Relaxed structures: P4/nmm Bi2OS2(001) on R-3m CaGa2As2(10-14)

5 cells of Bi2OS2(001) on 2 of CaGa2As2(10-14), with [100] along [1-210]; the film is strained by +0.6% and −4.0% in the plane and +1.6% along its normal. The learned potential PET-MAD placed the film on the substrate, for up to three pairs of terminations. DFT then relaxed up to 6 Å on each side of the interface, with the rest of the substrate held and the rest of the film rigid, and the same atoms of each slab alone.

The interface (32 As, 40 Bi, 16 Ca, 32 Ga, 20 O and 40 S atoms), relaxed in r2SCAN+rVV10:
180
Lattice="3.9761 0 0 0 18.9646 0 0 0 64" pbc="T T F"
Ga 1.987 3.596 7.295
As 3.975 5.048 7.277
Ga 1.987 13.078 7.295
As 3.975 14.53 7.277
Ca 1.985 7.285 7.435
As 3.974 9.4 7.395
Ca 1.985 16.767 7.435
As 3.974 18.883 7.395
Ga 1.987 1.243 7.962
Ga 1.987 10.726 7.962
Ga 0.003 5.274 9.853
Ga 0.003 14.756 9.853
As 1.99 6.713 10.349
As 1.99 16.195 10.349
Ca 0 8.961 10.387
Ca 0 18.443 10.387
As 1.99 1.693 10.498
As 1.99 11.176 10.498
Ga 0.001 3.135 11.01
Ga 0.001 12.618 11.01
Ga 1.988 6.947 12.841
Ga 1.988 16.43 12.841
Ca 1.988 1.146 13.427
As 0 8.395 13.351
Ca 1.988 10.628 13.427
As 0 17.877 13.351
As 0 3.379 13.503
As 0 12.862 13.503
Ga 1.988 4.827 14.014
Ga 1.988 14.309 14.014
Ga 0 8.614 15.854
Ga 0 18.097 15.854
As 1.988 0.58 16.364
Ca 0 2.813 16.44
As 1.988 10.062 16.364
Ca 0 12.296 16.44
As 1.988 5.047 16.516
As 1.988 14.529 16.516
Ga 0 6.494 17.027
Ga 0 15.977 17.027
Ga 1.988 0.799 18.866
Ga 1.988 10.282 18.866
As 0 2.247 19.377
As 0 11.729 19.377
Ca 1.988 4.481 19.453
As 0 6.714 19.529
Ca 1.988 13.963 19.453
As 0 16.196 19.529
Ga 1.988 8.162 20.04
Ga 1.988 17.644 20.04
Ga 0 2.467 21.879
Ga 0 11.949 21.879
As 1.988 3.914 22.39
As 1.988 13.397 22.39
Ca 0 6.148 22.466
As 1.988 8.381 22.542
Ca 0 15.63 22.466
As 1.988 17.863 22.542
Ga 0 0.346 23.053
Ga 0 9.829 23.053
Ga 1.988 4.145 24.868
Ga 1.988 13.636 24.922
As 3.976 5.603 25.291
Ca 1.987 7.813 25.479
As 3.975 10.031 25.534
As 3.976 15.043 25.521
As 3.975 0.583 25.574
Ca 1.987 17.276 25.604
Ga 1.987 11.469 26.01
Ga 1.987 2.037 26.06
Ga 3.976 5.979 27.735
Ga 3.975 15.411 28.121
As 1.987 7.261 28.425
Ca 3.975 9.394 28.521
As 1.987 11.641 28.493
Ca 3.975 0.115 28.608
As 1.987 2.348 28.564
As 1.987 16.83 28.612
Ga 3.975 3.827 28.751
Ga 3.975 13.042 28.935
S 3.974 4.649 31.191
S 3.974 8.625 31.34
S 3.974 0.869 31.427
S 3.974 12.448 31.434
Bi 1.985 6.661 31.609
Bi 1.986 2.765 31.844
Bi 1.986 10.497 31.853
Bi 1.985 14.345 31.878
Bi 1.985 17.953 31.912
S 3.974 16.14 32.151
S 1.986 6.643 34.195
S 1.986 2.873 34.333
S 1.986 10.442 34.339
S 1.986 14.151 34.364
S 1.986 18.089 34.434
Bi 3.974 0.959 35.723
Bi 3.974 4.752 35.723
Bi 3.974 8.544 35.723
Bi 3.974 12.338 35.723
Bi 3.974 16.13 35.723
O 1.986 0.96 36.976
O 3.974 2.856 37.026
O 1.986 4.753 36.976
O 3.974 6.648 37.026
O 1.986 8.546 36.976
O 3.974 10.441 37.026
O 1.986 12.339 36.976
O 3.974 14.234 37.026
O 1.986 16.132 36.976
O 3.974 18.027 37.026
Bi 1.987 2.856 38.279
Bi 1.987 6.649 38.279
Bi 1.987 10.441 38.279
Bi 1.987 14.234 38.279
Bi 1.987 18.027 38.279
S 3.974 0.958 39.664
S 3.974 4.751 39.664
S 3.974 8.544 39.664
S 3.974 12.337 39.664
S 3.974 16.13 39.664
Bi 0.001 0.957 42.174
Bi 0.001 4.75 42.174
Bi 0.001 8.543 42.174
Bi 0.001 12.336 42.174
Bi 0.001 16.129 42.174
S 1.991 2.853 42.604
S 1.991 6.646 42.604
S 1.991 10.439 42.604
S 1.991 14.232 42.604
S 1.991 18.025 42.604
S 3.975 0.96 45.533
S 3.975 4.753 45.533
S 3.975 8.546 45.533
S 3.975 12.339 45.533
S 3.975 16.132 45.533
Bi 1.986 2.857 45.962
Bi 1.986 6.65 45.962
Bi 1.986 10.443 45.962
Bi 1.986 14.236 45.962
Bi 1.986 18.029 45.962
S 1.986 2.857 48.474
S 1.986 6.65 48.474
S 1.986 10.443 48.474
S 1.986 14.235 48.474
S 1.986 18.028 48.474
Bi 3.974 0.959 49.862
Bi 3.974 4.752 49.862
Bi 3.974 8.544 49.862
Bi 3.974 12.338 49.862
Bi 3.974 16.13 49.862
O 1.986 0.96 51.115
O 1.986 4.753 51.115
O 1.986 8.546 51.115
O 1.986 12.339 51.115
O 1.986 16.132 51.115
O 3.974 2.856 51.165
O 3.974 6.648 51.165
O 3.974 10.441 51.165
O 3.974 14.234 51.165
O 3.974 18.027 51.165
Bi 1.987 2.856 52.418
Bi 1.987 6.649 52.418
Bi 1.987 10.441 52.418
Bi 1.987 14.234 52.418
Bi 1.987 18.027 52.418
S 3.975 0.961 53.786
S 3.975 4.754 53.786
S 3.975 8.547 53.786
S 3.975 12.34 53.786
S 3.975 16.133 53.786
Bi 3.969 0.964 56.282
Bi 3.969 4.757 56.282
Bi 3.969 8.55 56.282
Bi 3.969 12.343 56.282
Bi 3.969 16.136 56.282
S 1.994 2.86 56.706
S 1.994 6.653 56.706
S 1.994 10.446 56.706
S 1.994 14.239 56.706
S 1.994 18.032 56.706

The strained slab of P4/nmm Bi2OS2(001) alone (40 Bi, 20 O and 40 S atoms), relaxed in r2SCAN+rVV10:
100
Lattice="3.9761 0 0 0 18.9646 0 0 0 38.4" pbc="T T F"
S 0.025 0.948 6.56
S 0.025 4.741 6.559
S 0.025 8.534 6.56
S 0.025 12.328 6.559
S 0.025 16.12 6.56
Bi 1.982 2.844 6.988
Bi 1.982 6.638 6.988
Bi 1.982 10.431 6.987
Bi 1.982 14.224 6.988
Bi 1.982 18.017 6.988
S 1.986 2.843 9.479
S 1.986 6.636 9.478
S 1.986 10.428 9.478
S 1.986 14.222 9.478
S 1.986 18.014 9.479
Bi 3.975 0.946 10.853
Bi 3.975 4.739 10.853
Bi 3.975 8.532 10.853
Bi 3.975 12.325 10.853
Bi 3.975 16.117 10.853
O 1.987 0.947 12.106
O 1.987 4.74 12.106
O 1.987 8.533 12.106
O 1.987 12.326 12.106
O 1.987 16.119 12.106
O 3.975 2.843 12.156
O 3.975 6.635 12.156
O 3.975 10.428 12.156
O 3.975 14.221 12.156
O 3.975 18.014 12.156
Bi 1.988 2.843 13.409
Bi 1.988 6.636 13.409
Bi 1.988 10.428 13.409
Bi 1.988 14.222 13.409
Bi 1.988 18.014 13.409
S 3.975 0.945 14.794
S 3.975 4.738 14.794
S 3.975 8.531 14.794
S 3.975 12.324 14.794
S 3.975 16.117 14.794
Bi 0.002 0.944 17.304
Bi 0.002 4.737 17.304
Bi 0.002 8.53 17.304
Bi 0.002 12.323 17.304
Bi 0.002 16.116 17.304
S 1.992 2.84 17.734
S 1.992 6.633 17.734
S 1.992 10.426 17.734
S 1.992 14.219 17.734
S 1.992 18.012 17.734
S 0 0.947 20.663
S 0 4.74 20.663
S 0 8.533 20.663
S 0 12.326 20.663
S 0 16.119 20.663
Bi 1.987 2.844 21.092
Bi 1.987 6.637 21.092
Bi 1.987 10.43 21.092
Bi 1.987 14.223 21.092
Bi 1.987 18.016 21.092
S 1.987 2.844 23.603
S 1.987 6.637 23.603
S 1.987 10.43 23.603
S 1.987 14.223 23.603
S 1.987 18.015 23.603
Bi 3.975 0.946 24.992
Bi 3.975 4.739 24.992
Bi 3.975 8.532 24.992
Bi 3.975 12.325 24.992
Bi 3.975 16.117 24.992
O 1.987 0.947 26.245
O 1.987 4.74 26.245
O 1.987 8.533 26.245
O 1.987 12.326 26.245
O 1.987 16.119 26.245
O 3.975 2.843 26.295
O 3.975 6.635 26.295
O 3.975 10.428 26.295
O 3.975 14.221 26.295
O 3.975 18.014 26.295
Bi 1.988 2.843 27.548
Bi 1.988 6.636 27.548
Bi 1.988 10.428 27.548
Bi 1.988 14.222 27.548
Bi 1.988 18.014 27.548
S 3.976 0.948 28.916
S 3.976 4.741 28.916
S 3.976 8.534 28.916
S 3.976 12.327 28.916
S 3.976 16.12 28.916
Bi 3.97 0.951 31.412
Bi 3.97 4.744 31.412
Bi 3.97 8.537 31.412
Bi 3.97 12.33 31.412
Bi 3.97 16.123 31.412
S 1.995 2.847 31.836
S 1.995 6.64 31.836
S 1.995 10.433 31.836
S 1.995 14.226 31.836
S 1.995 18.019 31.836
